Relaxed surfaces of Ta2V2C3 (R-3m)

Miller indices refer to the conventional cell with roughly a = 3.0 Å, c = 28.2 Å. A slab's termination, or an adsorbate's site, needn't be the most stable one. Unless it was free, the lattice is the bulk crystal's, which may come from another functional.

A (0001) slab (3 C, 2 Ta and 2 V atoms), relaxed in RPBE:
7
Lattice="3.0767 0 0 -1.5384 2.6645 0 0 0 22.3622" pbc="T T F"
V 0 0 7.477
C 0 1.776 8.447
Ta 1.538 0.888 9.829
C 0 0 11.181
Ta 0 1.776 12.533
C 1.538 0.888 13.915
V 0 0 14.885

A (0001) slab with H added as an adsorbate (12 C, 1 H, 8 Ta and 8 V atoms), relaxed in RPBE with the first 16 atoms held:
29
Lattice="6.1535 0 0 -3.0767 5.329 0 0 0 22.3622" pbc="T T F"
V 0 0 6.227
V 3.077 0 6.227
V -1.538 2.665 6.227
V 1.538 2.665 6.227
C 0 1.776 7.197
C 3.077 1.776 7.197
C -1.538 4.441 7.197
C 1.538 4.441 7.197
Ta 1.538 0.888 8.579
Ta 4.615 0.888 8.579
Ta 0 3.553 8.579
Ta 3.077 3.553 8.579
C 0 0 9.931
C 3.077 0 9.931
C -1.538 2.665 9.931
C 1.538 2.665 9.931
Ta 0 1.776 11.272
Ta 3.077 1.785 11.289
Ta -1.546 4.436 11.289
Ta 1.546 4.436 11.289
C 1.546 0.884 12.64
C 4.607 0.884 12.64
C 0 3.562 12.64
C 3.077 3.553 12.671
V 0 0.047 13.636
V 3.077 0 13.635
V -1.498 2.641 13.636
V 1.498 2.641 13.636
H 0 1.776 14.62

A (0001) slab with H added as an adsorbate (12 C, 1 H, 8 Ta and 8 V atoms), relaxed in RPBE with the first 16 atoms held:
29
Lattice="6.1535 0 0 -3.0767 5.329 0 0 0 22.3622" pbc="T T F"
V 0 0 6.227
V 3.077 0 6.227
V -1.538 2.665 6.227
V 1.538 2.665 6.227
C 0 1.776 7.197
C 3.077 1.776 7.197
C -1.538 4.441 7.197
C 1.538 4.441 7.197
Ta 1.538 0.888 8.579
Ta 4.615 0.888 8.579
Ta 0 3.553 8.579
Ta 3.077 3.553 8.579
C 0 0 9.931
C 3.077 0 9.931
C -1.538 2.665 9.931
C 1.538 2.665 9.931
Ta -0.015 1.785 11.28
Ta 3.091 1.785 11.28
Ta -1.538 4.424 11.28
Ta 1.538 4.441 11.295
C 1.538 0.888 12.549
C 4.615 0.893 12.68
C -0.004 3.55 12.68
C 3.081 3.55 12.68
V 0.051 0.029 13.645
V 3.026 0.029 13.645
V 1.538 2.606 13.645
V -1.538 2.665 13.64
H 1.538 0.888 14.762
